Relaxed structures: amorphous SiO2/HfO2 with an oxide layer of 50% Sc and 50% Ti

Each slab has the added oxide between SiO2 below and HfO2 above. Learned potentials melted, quenched and relaxed it. DFT then relaxed only its middle, for up to 12 steps.

A slab (Hf24O110Sc4Si24Ti4), relaxed in r2SCAN:
166
Lattice="10.5 0 0 0 10.5 0 0 0 29" pbc="T T F"
O 8.751 1.072 5.404
O 0.899 1.515 5.521
O 9.747 3.645 5.611
O 7.981 8.925 5.681
O 6.188 0.344 5.881
O 3.649 1.097 5.936
O 9.071 6.394 5.888
Si 9.928 2.061 5.992
Si 7.746 10.481 6.121
O 7.373 4.471 6.26
Si 8.949 4.845 6.393
Si 2.13 1.106 6.519
Si 8.864 7.868 6.563
O 10.311 8.581 6.642
Si 5.07 1.144 6.734
O 5.533 2.681 6.9
O 1.906 10.106 7.096
Si 6.373 3.944 7.411
O 9.815 1.931 7.62
O 8.029 0.079 7.727
O 2.064 2.247 7.652
O 5.334 5.141 7.752
Si 0.784 9.171 7.779
O 9.45 4.824 7.95
O 8.181 7.773 8.048
O 4.922 0.519 8.234
O 1.421 7.861 8.464
Si 9.256 0.728 8.559
O 7.304 3.575 8.704
O 10.433 10.126 8.791
O 3.167 4.187 8.901
Si 4.35 5.271 9.02
Si 2.384 2.801 9.116
O 3.718 6.763 9.1
Si 8.472 4.571 9.231
Si 2.28 7.234 9.629
O 7.643 5.883 9.658
Si 8.004 7.443 9.674
Si 4.671 0.909 9.78
O 8.704 1.294 9.931
O 3.366 1.832 9.926
O 1.058 3 9.953
O 6.01 1.679 10.209
O 5.146 5.045 10.432
O 1.626 5.949 10.377
O 6.844 8.35 10.407
O 9.327 4.071 10.472
O 4.335 10.14 10.745
O 9.26 7.488 10.757
O 2.26 8.393 10.754
Si 7.44 1.485 10.938
Si 0.074 3.349 11.16
O 7.309 0.106 11.755
O 7.78 2.658 11.931
Si 1.913 5.428 11.887
Si 6.83 9.095 11.883
Si 4.889 4.848 12.016
O 10.473 2.071 12.127
O 0.701 4.444 12.216
O 3.264 4.609 12.155
Si 1.722 8.269 12.258
Si 9.321 7.66 12.419
Si 4.138 10.108 12.367
O 0.184 8.604 12.552
O 5.474 3.508 12.662
O 2.007 6.755 12.83
O 7.954 8.424 12.822
O 5.432 9.166 12.759
O 3.986 1.064 12.931
O 5.374 6.131 12.915
O 2.787 9.257 13.018
O 9.404 6.48 13.507
Sc 7.482 2.899 13.773
Ti 10.389 2.375 13.915
Sc 4.411 2.62 14.055
O 9.418 3.846 14.23
O 9.027 1.327 14.393
O 6.128 1.718 14.701
O 6.947 4.634 14.784
Ti 5.527 6.027 14.753
O 1.494 2.403 14.89
O 4.216 4.751 14.887
Hf 8.698 5.526 15.195
O 0.841 10.02 15.228
Hf 2.478 8.993 15.269
O 4.054 10.166 15.252
O 7.216 6.929 15.426
O 4.04 7.282 15.472
O 1.265 7.266 15.616
Hf 5.884 0 15.678
Sc 2.647 5.814 15.73
O 7.585 9.494 15.722
Sc 9.45 10.335 15.694
O 3.824 2.499 16.088
Si 2.171 2.574 16.338
O 1.924 4.108 16.834
O 8.73 4.066 16.974
O 9.342 6.487 17.053
Hf 7.524 7.922 17.235
O 9.109 1.077 17.292
O 9.509 8.943 17.283
O 2.491 8.967 17.318
O 5.615 8.967 17.287
O 5.978 1.095 17.4
O 5.676 6.487 17.422
O 2.165 1.449 17.488
O 5.918 3.575 17.563
Hf 0.648 7.699 17.604
O 2.562 6.443 17.68
Hf 7.705 2.535 17.818
Ti 4.456 2.493 17.878
Ti 4.149 7.693 17.94
Hf 9.277 5.093 18.769
O 3.885 3.893 18.909
Hf 2.044 4.868 18.945
Hf 5.913 5.185 18.931
O 7.594 9.197 18.928
Hf 9.423 10.367 18.923
Hf 2.233 10.459 18.905
O 0.37 3.921 19.031
Hf 5.865 10.22 18.993
O 0.689 9.145 19.064
O 7.582 6.464 19.2
O 4.085 9.124 19.213
O 4.179 1.216 19.289
O 7.684 3.891 19.315
O 0.518 6.458 19.267
O 7.606 1.198 19.416
O 4.289 6.521 19.43
O 0.546 1.067 19.456
O 2.337 0.052 21.024
O 5.841 0.05 21.025
O 9.336 0.056 21.027
O 2.335 5.299 21.029
O 5.836 5.301 21.027
O 9.343 5.307 21.032
O 2.338 2.577 21.221
O 5.84 2.577 21.221
O 9.338 2.584 21.218
O 2.338 7.826 21.223
O 5.84 7.827 21.221
O 9.34 7.833 21.221
Hf 0.586 1.466 21.507
Hf 4.088 1.464 21.508
Hf 7.59 1.465 21.51
Hf 0.588 6.714 21.515
Hf 4.088 6.713 21.512
Hf 7.59 6.716 21.511
Hf 2.337 4.049 22.612
Hf 5.839 4.048 22.61
Hf 9.339 4.05 22.613
Hf 2.339 9.3 22.609
Hf 5.84 9.3 22.61
Hf 9.339 9.303 22.611
O 0.587 0.095 22.979
O 4.088 0.092 22.981
O 7.587 0.093 22.985
O 0.587 2.901 23.036
O 4.089 2.901 23.035
O 7.59 2.901 23.038
O 0.589 5.343 22.991
O 4.087 5.342 22.985
O 7.586 5.342 22.982
O 0.589 8.154 23.039
O 4.089 8.152 23.035
O 7.59 8.151 23.038

A slab (Hf24O110Sc4Si24Ti4), relaxed in r2SCAN:
166
Lattice="10.5 0 0 0 10.5 0 0 0 29" pbc="T T F"
O 8.5 3.417 5.047
O 6.526 1.433 5.565
Si 7.221 2.867 5.967
O 3.839 0.305 6.135
O 5.876 3.805 6.18
Si 9.366 3.855 6.437
Si 5.399 0.698 6.532
O 9.153 5.465 6.589
O 0.466 3.497 6.657
O 6.089 9.77 6.799
O 1.533 9.385 6.986
Si 2.679 0.043 7.283
O 8.234 2.994 7.319
O 3.312 3.668 7.28
O 7.688 7.738 7.377
O 1.906 1.447 7.515
Si 4.943 3.433 7.49
Si 1.785 3.06 7.582
O 5.182 1.82 7.722
Si 8.811 6.591 7.71
O 10.291 7.312 7.902
Si 6.584 8.789 7.967
Si 1.046 8.331 8.165
O 2.461 7.602 8.608
O 5.242 8.067 8.589
O 3.459 9.999 8.629
O 5.672 4.279 8.67
O 8.081 5.749 8.907
O 7.314 9.8 9.016
O 1.367 3.552 9.078
Si 3.756 8.474 9.161
O 0.505 9.265 9.379
Si 6.82 4.989 9.563
O 5.93 6.07 10.399
Si 7.513 9.81 10.619
Si 1.339 3.058 10.654
O 7.457 4.029 10.695
O 3.811 8.522 10.769
Si 0.024 8.867 10.863
O 0.342 1.807 10.964
O 8.936 9.163 10.983
O 2.833 2.588 11.084
O 7.396 0.8 11.246
O 6.403 8.827 11.233
O 0.262 7.375 11.345
O 0.908 4.149 11.833
O 4.113 4.663 11.802
Si 5.322 5.712 11.829
Si 4.956 8.671 11.916
O 0.809 9.865 11.868
Si 0.307 0.826 12.276
Si 3.673 3.184 12.34
Si 7.763 4.328 12.276
O 4.992 7.126 12.549
O 8.957 5.307 12.617
Si 7.867 1.29 12.733
O 4.781 2.16 12.825
O 9.36 0.739 12.947
O 7.901 2.881 12.918
O 6.408 5.088 12.866
O 4.768 9.825 12.984
Sc 10.06 6.812 13.051
Si 1.204 4.233 13.44
O 1.255 1.325 13.475
O 2.666 3.507 13.637
O 1.359 5.874 13.789
O 6.929 0.677 13.876
Ti 5.135 0.806 14.095
O 3.287 7.853 14.225
O 0.156 3.706 14.548
O 9.896 8.024 14.587
O 6.91 8.058 14.63
Sc 5.425 6.643 14.658
O 3.343 0.42 14.755
Si 2.506 6.583 14.831
Si 1.804 0.83 14.9
O 3.636 5.456 15.058
O 5.13 2.612 15.437
O 1.217 9.951 15.542
O 8.054 2.514 15.815
O 6.195 5.258 15.76
Sc 3.531 9.099 15.803
O 5.406 10.248 15.87
Sc 3.31 3.529 16.039
Ti 10.152 8.967 16.019
O 1.767 1.921 16.071
Ti 6.784 8.942 16.104
O 8.566 9.932 16.108
Ti 6.568 3.476 16.188
Si 10.471 4.087 16.172
O 1.885 7.266 16.163
O 9.355 5.256 16.3
O 5.016 7.727 16.375
O 1.493 4.605 16.598
O 10.144 2.884 17.28
Hf 8.53 1.299 17.378
O 7.237 7.579 17.532
O 10.226 7.815 17.529
O 4.16 4.478 17.595
O 6.59 2.259 17.735
O 3.523 2.054 17.849
O 3.353 9.904 17.802
O 10.38 0.081 17.871
O 7.014 4.811 17.949
Hf 5.328 6.219 17.871
Hf 1.556 6.34 18.009
O 6.942 10.269 17.991
Hf 1.757 0.92 18.099
Hf 8.661 6.113 18.072
Hf 5.142 0.833 18.259
O 3.458 6.886 18.304
O 10.431 5.344 18.602
O 8.671 2.313 19.234
O 1.528 2.394 19.375
Hf 10.34 3.547 19.419
Hf 3.549 3.582 19.384
O 5.424 7.636 19.414
Hf 7.112 8.799 19.426
Hf 10.345 9.003 19.383
Hf 6.896 3.474 19.496
O 1.512 7.76 19.479
Hf 3.472 8.583 19.457
O 8.761 7.593 19.584
O 1.994 4.899 19.747
O 5.188 2.254 19.76
O 5.081 10.09 19.847
O 1.719 10.213 19.81
O 8.537 4.812 19.911
O 5.213 4.874 19.858
O 8.704 10.111 19.943
O 3.449 3.723 21.529
O 6.946 3.727 21.532
O 10.452 3.73 21.527
O 3.451 8.975 21.52
O 6.95 8.978 21.524
O 10.45 8.98 21.528
O 3.452 1.001 21.722
O 6.952 1.006 21.717
O 10.452 1.006 21.714
O 3.45 6.249 21.716
O 6.952 6.253 21.719
O 10.449 6.257 21.725
Hf 1.697 5.138 22.011
Hf 5.2 5.134 22.01
Hf 8.701 5.141 22.012
Hf 1.701 10.389 22.006
Hf 5.202 10.388 22.006
Hf 8.702 10.389 22.007
Hf 3.451 2.472 23.113
Hf 6.952 2.471 23.112
Hf 10.452 2.474 23.109
Hf 3.451 7.722 23.104
Hf 6.951 7.725 23.107
Hf 10.451 7.727 23.113
O 1.699 1.323 23.535
O 5.204 1.325 23.534
O 8.702 1.324 23.535
O 1.697 3.765 23.485
O 5.196 3.767 23.489
O 8.703 3.765 23.483
O 1.703 6.576 23.536
O 5.201 6.576 23.53
O 8.698 6.577 23.541
O 1.703 9.017 23.479
O 5.2 9.017 23.478
O 8.7 9.019 23.48

A slab (Hf24O110Sc4Si24Ti4), relaxed in r2SCAN:
166
Lattice="10.5 0 0 0 10.5 0 0 0 29" pbc="T T F"
O 1.021 2.878 5.503
O 8.848 3.365 5.483
O 9.662 0.844 5.634
O 8.934 8.699 5.631
O 3.728 3.622 5.669
O 1.872 5.429 5.69
O 8.555 5.945 5.713
O 5.6 1.878 5.971
Si 10.038 2.383 6.023
O 6.349 4.383 5.965
Si 2.183 3.877 6.099
Si 7.954 4.515 6.229
O 3.03 7.819 6.317
Si 5.149 3.364 6.417
Si 9.135 7.288 6.432
Si 8.817 10.15 6.365
O 4.617 9.996 6.486
O 7.244 10.468 6.482
Si 1.817 6.752 6.645
O 0.26 7.228 6.61
Si 5.798 0.552 6.862
Si 4.233 8.568 7.152
O 5.679 7.827 7.347
O 10.024 2.492 7.651
O 2.139 3.711 7.72
O 8.171 4.303 7.845
O 8.223 7.359 7.791
O 9.385 9.998 7.867
O 4.959 3.397 8.045
O 2.187 6.271 8.157
O 5.723 0.973 8.444
Si 6.803 7.678 8.516
Si 9.48 3.697 8.593
O 0.044 4.913 8.696
O 3.749 8.803 8.666
O 1.15 9.013 8.664
Si 1.66 4.864 8.752
O 6.617 6.081 8.977
Si 10.202 9.527 9.148
Si 5.201 2.33 9.216
Si 2.479 9.062 9.597
O 6.327 8.419 9.864
O 3.832 2.19 10.082
O 9.089 3.146 10.054
O 6.213 3.202 10.117
O 9.389 8.469 10.125
O 2.149 4.758 10.325
Ti 6.47 4.986 10.328
O 2.811 10.439 10.336
O 10.325 0.119 10.376
O 2.281 7.993 10.789
O 7.814 10.368 10.985
O 5.478 0.646 11.078
Si 3.87 0.894 11.072
O 5.435 6.121 11.277
Si 5.957 7.711 11.308
Si 9.24 9.692 11.255
Si 8.541 3.294 11.578
O 7.798 4.777 11.659
Si 6.853 0.719 11.931
Si 2.123 5.038 11.946
O 4.638 8.41 11.99
O 7.491 2.196 12.074
O 7.278 7.631 12.188
Si 3.099 7.873 12.179
O 0.625 5.412 12.471
O 3.025 6.29 12.479
O 3.534 0.832 12.626
O 9.74 3.251 12.645
O 2.659 3.75 12.818
O 9.486 9.502 12.806
O 6.752 0.166 13.428
O 2.491 8.767 13.413
Si 10.246 4.522 13.538
Sc 7.311 6.117 13.525
Ti 3.075 0.043 14.217
O 9.012 5.328 14.159
Si 2.263 3.243 14.337
Ti 8.522 8.989 14.372
O 2.221 1.651 14.551
O 0.799 3.918 14.637
O 5.588 5.769 14.709
O 7.182 7.763 14.73
O 9.938 8.194 15.011
O 5.988 2.925 15.126
O 4.672 10.066 15.107
Sc 6.267 0.902 15.203
Sc 1.436 8.083 15.215
O 3.315 3.715 15.503
Sc 5.093 7.888 15.591
Ti 5.184 4.375 15.738
O 3.173 6.997 15.693
O 2.096 9.88 15.724
O 7.948 10.233 15.69
O 6.689 4.762 17.213
O 6.308 7.798 17.187
O 1.23 7.984 17.248
O 6.803 1.467 17.326
O 4.101 1.416 17.436
O 1.602 1.546 17.435
O 4.201 4.883 17.447
O 9.325 1.51 17.515
O 1.616 4.911 17.459
O 9.201 4.897 17.532
O 3.933 8.529 17.529
O 8.959 8.381 17.641
Hf 2.773 10.306 17.604
Hf 2.746 3.192 17.735
Hf 2.731 6.622 17.704
Hf 8.159 10.307 17.707
Hf 8.053 3.163 17.839
Hf 7.961 6.591 17.778
Hf 0.11 8.327 18.937
O 6.569 10.032 18.936
Hf 0.247 1.426 18.975
Hf 5.417 1.354 18.954
Hf 0.211 4.933 18.982
Hf 5.466 4.87 19.035
Hf 5.351 8.35 18.966
O 1.316 10.062 18.975
O 6.614 3.136 19.25
O 1.336 3.194 19.263
O 6.652 6.548 19.292
O 1.327 6.655 19.314
O 4.059 3.154 19.392
O 9.305 3.158 19.444
O 4.075 6.621 19.378
O 9.294 6.618 19.414
O 4.084 10.204 19.437
O 9.358 10.21 19.419
O 5.216 1.4 21.11
O 10.463 1.397 21.091
O 5.214 4.898 21.11
O 10.464 4.892 21.095
O 5.216 8.394 21.109
O 10.464 8.398 21.093
O 2.688 1.396 21.298
O 7.935 1.393 21.294
O 2.689 4.892 21.3
O 7.934 4.894 21.288
O 2.69 8.397 21.299
O 7.936 8.393 21.285
Hf 3.806 3.144 21.596
Hf 9.053 3.144 21.573
Hf 3.807 6.645 21.593
Hf 9.054 6.644 21.573
Hf 3.804 10.147 21.592
Hf 9.052 10.143 21.572
Hf 1.211 1.393 22.681
Hf 6.471 1.392 22.692
Hf 1.216 4.891 22.683
Hf 6.471 4.893 22.689
Hf 1.215 8.395 22.68
Hf 6.473 8.391 22.688
O 10.421 3.143 23.048
O 10.422 6.645 23.047
O 10.419 10.149 23.046
O 2.363 3.141 23.117
O 5.177 3.148 23.069
O 7.619 3.145 23.106
O 2.362 6.644 23.11
O 5.175 6.645 23.069
O 7.62 6.644 23.104
O 2.361 10.144 23.113
O 5.175 10.147 23.064
O 7.619 10.138 23.106

A slab (Hf24O110Sc4Si24Ti4), relaxed in r2SCAN:
166
Lattice="10.5 0 0 0 10.5 0 0 0 29" pbc="T T F"
O 0.058 4.29 5.293
O 0.013 8.662 5.285
O 9.067 2.102 5.401
O 8.322 10.027 5.364
O 1.52 6.485 5.535
O 8.272 7.332 5.559
O 2.578 8.879 5.625
O 6.614 1.457 5.682
O 2.605 4.09 5.658
O 8.034 4.657 5.755
Si 9.034 8.709 5.934
Si 8.101 0.973 6.037
Si 9.26 3.594 5.962
Si 1.323 4.971 6.032
Si 1.286 8.006 6.013
O 4.821 10.1 6.048
O 4.25 2.17 6.142
O 4.728 7.453 6.179
Si 5.319 1.043 6.538
O 4.949 4.838 6.48
Si 3.943 8.838 6.475
Si 3.852 3.66 6.57
Si 8.076 6.075 6.562
Si 5.199 6.271 7.185
O 6.773 6.34 7.446
O 9.481 3.463 7.579
O 9.29 6.03 7.644
O 1.049 8.034 7.626
O 9.126 8.83 7.559
O 8.233 0.871 7.66
O 1.112 4.947 7.66
O 5.707 0.946 8.128
O 3.523 3.583 8.13
O 3.565 8.89 8.054
Si 10.117 4.784 8.283
O 4.507 6.543 8.632
Si 10.39 8.672 8.561
Si 7.152 0.854 8.879
O 1.491 1.993 8.907
O 0.278 10.149 9.159
Si 3.935 7.906 9.299
Si 2.799 2.862 9.411
O 7.384 9.938 9.604
O 10.033 4.672 9.842
Si 0.718 0.992 9.908
O 10.063 7.808 9.881
O 7.201 1.973 10.035
O 5.197 8.572 10.048
O 3.737 1.751 10.223
O 9.989 1.938 10.41
O 2.753 7.722 10.352
O 2.135 3.847 10.542
Si 6.609 8.96 10.628
O 7.588 7.67 10.809
Si 9.945 3.466 10.896
O 1.616 0.721 11.249
Si 9.141 7.816 11.193
O 8.412 3.674 11.502
Si 3.207 0.943 11.57
Si 7.379 2.373 11.594
Si 2.139 4.367 12.149
O 6.482 9.688 12.065
O 3.67 9.951 12.057
O 6.02 2.921 12.206
O 0.281 3.99 12.156
O 3.86 4.43 12.162
O 9.667 6.651 12.182
Sc 2.776 7.679 12.279
O 9.389 9.041 12.285
O 8.146 1.387 12.594
O 1.867 5.923 12.698
O 3.72 1.859 12.811
Si 4.612 3.234 12.92
O 4.677 7.58 12.865
Sc 8.994 4.958 13.088
O 7.175 5.609 13.202
Ti 4.94 9.515 13.43
Sc 7.969 10.169 13.454
O 2.043 3.667 13.681
Ti 10.216 7.847 13.727
O 1.453 8.246 13.971
Hf 5.923 6.646 14.118
O 5.959 0.5 14.217
O 6.64 8.487 14.395
O 4.954 3.76 14.453
O 10.215 6.058 14.585
O 9.087 3.861 14.803
O 3.913 9.231 14.81
Hf 1.611 5.123 14.855
O 9.211 8.537 14.953
O 3.228 6.169 15.24
O 8.553 0.337 15.388
Si 5.747 0.799 15.788
Hf 8.68 2.236 15.915
O 7.832 6.534 15.915
Sc 2.497 8.3 15.891
Ti 4.383 4.547 15.991
Ti 9.191 5.307 16.146
O 5.519 6.07 16.061
O 2.672 3.83 16.249
O 4.267 1.189 16.293
Hf 7.558 8.655 16.278
O 6.685 2.008 16.356
O 0.232 1.93 16.561
O 0.423 4.799 16.739
O 6.079 9.977 16.708
O 1.138 9.555 16.844
O 8.011 4.031 17.031
O 1.541 7.145 17.305
Hf 10.186 0.143 17.52
O 5.259 4.076 17.5
Hf 1.625 2.923 17.598
Hf 6.758 5.57 17.645
O 3.498 9.008 17.767
O 8.739 9.265 17.776
O 8.712 1.66 17.918
Hf 4.177 0.344 18.051
O 9.026 6.135 18.06
O 6.801 7.544 18.16
O 2.734 1.612 18.517
Hf 7.045 2.434 18.575
Hf 0.554 6.006 18.554
Hf 1.825 8.784 18.854
O 5.742 0.965 19.131
O 1.371 4.181 19.14
O 0.578 0.016 19.241
Hf 8.41 7.948 19.345
O 6.806 4.346 19.423
O 10.374 7.866 19.424
O 2.032 6.982 19.8
O 7.724 1.877 20.423
O 2.774 9.83 20.486
O 10.404 2.252 20.683
O 10.158 5.55 20.691
O 7.843 6.601 20.82
O 4.426 5.815 20.936
O 8.015 9.431 20.876
O 5.331 9.189 21.017
Hf 1.219 0.638 21.217
Hf 0.934 3.983 21.182
Hf 5.918 4.296 21.203
Hf 6.36 0.535 21.285
O 5.223 2.374 21.358
Hf 0.826 7.245 21.439
O 0.368 9.214 21.553
O 2.247 2.534 21.709
Hf 6.497 7.718 21.965
Hf 8.917 2.219 22.127
O 7.551 3.715 22.249
O 1.862 5.44 22.188
Hf 8.706 5.527 22.345
Hf 3.705 9.354 22.42
O 2.409 7.768 22.646
Hf 9.09 9.498 22.586
O 10.238 0.77 22.738
O 6.428 5.79 22.651
O 7.74 0.676 22.793
Hf 3.833 2.125 22.79
O 10.014 3.908 22.77
Hf 3.716 6.027 22.751
O 9.789 7.187 22.831
O 5.024 0.435 22.911
O 2.511 0.417 22.95
O 4.794 7.74 23.184
O 4.163 4.075 23.265
O 7.556 8.476 23.358

A slab (Hf24O110Sc4Si24Ti4), relaxed in r2SCAN:
166
Lattice="10.5 0 0 0 10.5 0 0 0 29" pbc="T T F"
O 4.976 3.59 5.432
O 7.311 4.863 5.484
O 5.118 6.359 5.493
O 6.064 8.851 5.545
O 5.819 0.955 5.634
O 8.697 2.614 5.738
O 8.28 0.032 5.765
O 0.345 1.408 5.811
O 3.318 1.573 5.911
Si 5.746 4.946 5.949
O 3.46 8.271 6.148
Si 4.845 2.131 6.184
O 9.864 5.05 6.242
Si 5.002 7.804 6.222
Si 6.719 10.214 6.169
Si 9.296 1.217 6.315
Si 8.514 4.124 6.296
Si 1.825 1.175 6.489
O 1.703 10.051 6.494
O 1.164 7.209 6.7
Si 2.095 8.552 6.974
Si 0.31 5.913 7.274
O 5.679 4.941 7.581
O 5.481 2.404 7.694
O 1.847 2.175 7.777
O 7.958 3.794 7.793
O 5.318 7.782 7.822
O 6.62 9.999 7.807
O 9.252 0.925 7.944
O 1.253 4.799 8.006
Si 6.4 3.652 8.265
O 9.771 6.56 8.299
O 2.117 8.838 8.573
Si 1.799 3.466 8.755
Si 5.643 9.071 8.756
O 8.858 8.914 8.973
O 4.357 10.012 9.074
Si 8.885 0.018 9.254
Si 9.449 7.542 9.518
O 3.102 3.781 9.687
Si 2.894 9.688 9.713
O 0.707 2.852 9.832
O 6.609 3.348 9.865
O 10.179 0.325 10.185
O 7.569 0.379 10.15
O 2.234 0.604 10.175
O 6.237 8.702 10.197
O 8.218 6.953 10.335
O 0.271 7.777 10.411
Si 0.841 1.376 10.485
O 2.241 5.997 10.477
O 2.755 8.627 10.938
Si 3.105 4.73 11.047
Si 1.69 7.391 11.063
Si 6.909 9.798 11.23
Si 7.444 3.403 11.271
O 8.434 4.669 11.255
O 4.579 5.308 11.418
Si 8.163 6.19 11.73
O 8.478 2.244 11.833
O 0.649 1.712 12.099
O 5.647 10.393 12.094
O 8.068 9.252 12.173
O 6.334 3.66 12.436
O 2.597 4.053 12.427
O 6.724 6.293 12.468
Si 5.635 5.12 12.63
O 1.457 7.094 12.627
O 9.27 6.722 12.748
Si 9.758 2.374 12.828
O 3.353 0.75 13.23
O 10.024 3.855 13.421
Si 4.639 10.265 13.364
O 3.907 8.786 13.488
Sc 9.362 8.685 13.577
O 0.996 9.378 13.678
Sc 0.258 5.795 13.847
Hf 1.512 0.766 13.959
O 9.867 1.422 14.149
O 5.017 5.183 14.15
Ti 2.384 8.022 14.068
Hf 3.185 3.937 14.439
O 2.492 6.029 14.531
O 5.525 0.041 14.741
O 1.664 2.599 14.907
O 4.516 2.602 14.933
O 10.22 7.426 14.94
O 8.164 8.97 15.164
O 5.403 7.758 15.446
Sc 10.171 3.222 15.499
O 0.403 5.045 15.724
O 1.924 0.363 15.921
Ti 5.533 6.02 15.882
O 2.389 8.167 15.876
O 8.417 3.679 16.144
O 7.391 6.356 16.105
Ti 5.149 1.429 16.202
Hf 6.414 9.205 16.168
O 2.773 4.134 16.439
Hf 2.063 6.052 16.575
Hf 9.134 7.743 16.627
Hf 2.166 2.11 17.024
O 6.579 1.812 17.065
O 5.933 4.533 17.085
O 4.142 6.359 17.137
Ti 7.746 4.828 17.239
O 4.928 10.151 17.259
O 0.582 7.288 17.385
Hf 1.546 9.326 17.353
O 10.058 9.556 17.364
O 0.292 2.655 17.48
O 4.112 2.287 17.571
O 7.63 8.818 17.778
O 8.996 6.085 18.025
O 2.356 0.46 18.397
O 2.082 5.775 18.719
O 2.757 8.396 18.682
Hf 5.645 2.972 18.753
O 7.668 3.528 18.804
Hf 9.503 2.858 19.125
Sc 9.011 9.711 19.149
Hf 4.088 9.967 19.124
Hf 0.164 6.38 19.164
Hf 3.928 6.507 19.163
O 9.863 1.012 19.602
O 4.963 4.714 19.586
O 5.241 1.156 19.669
O 10.431 4.466 19.727
O 5.045 8.166 19.653
O 10.255 8.242 19.715
O 3.753 2.886 21.315
O 9.004 2.882 21.314
O 3.755 6.379 21.309
O 9.002 6.384 21.309
O 3.752 9.895 21.307
O 9.001 9.894 21.305
O 1.028 2.884 21.513
O 6.278 2.881 21.503
O 1.025 6.381 21.506
O 6.276 6.377 21.51
O 1.026 9.885 21.503
O 6.275 9.88 21.507
Hf 5.159 1.131 21.795
Hf 10.409 1.134 21.798
Hf 5.16 4.627 21.8
Hf 10.412 4.63 21.801
Hf 5.165 8.129 21.797
Hf 10.413 8.134 21.793
Hf 2.496 2.882 22.901
Hf 7.743 2.878 22.896
Hf 2.498 6.381 22.892
Hf 7.748 6.378 22.895
Hf 2.497 9.886 22.89
Hf 7.748 9.883 22.892
O 1.344 1.131 23.324
O 3.786 1.134 23.269
O 6.592 1.131 23.321
O 9.035 1.13 23.27
O 1.347 4.635 23.327
O 3.788 4.633 23.273
O 6.595 4.626 23.325
O 9.035 4.633 23.269
O 1.351 8.134 23.315
O 3.789 8.135 23.262
O 6.601 8.129 23.321
O 9.04 8.135 23.262
